Relaxed crystal structures

ScZr2N2 (Immm), relaxed in r2SCAN:
{"group": "Immm", "cell": {"a": 3.276, "b": 4.531, "c": 9.781}, "sites": [["Sc", "2a", 0, 0, 0], ["Zr", "4i", 0, 0, 0.3187], ["N", "4j", 0.5, 0, 0.1634]]}

HfZr3N2 (P-3m1), relaxed in r2SCAN:
{"group": "P-3m1", "cell": {"a": 6.531, "c": 5.239}, "sites": [["Hf", "2d", "1/3", "2/3", 0.2319], ["Zr", "6i", 0.1664, 0.8336, 0.7535], ["N", "1a", 0, 0, 0], ["N", "3e", 0.5, 0, 0]]}
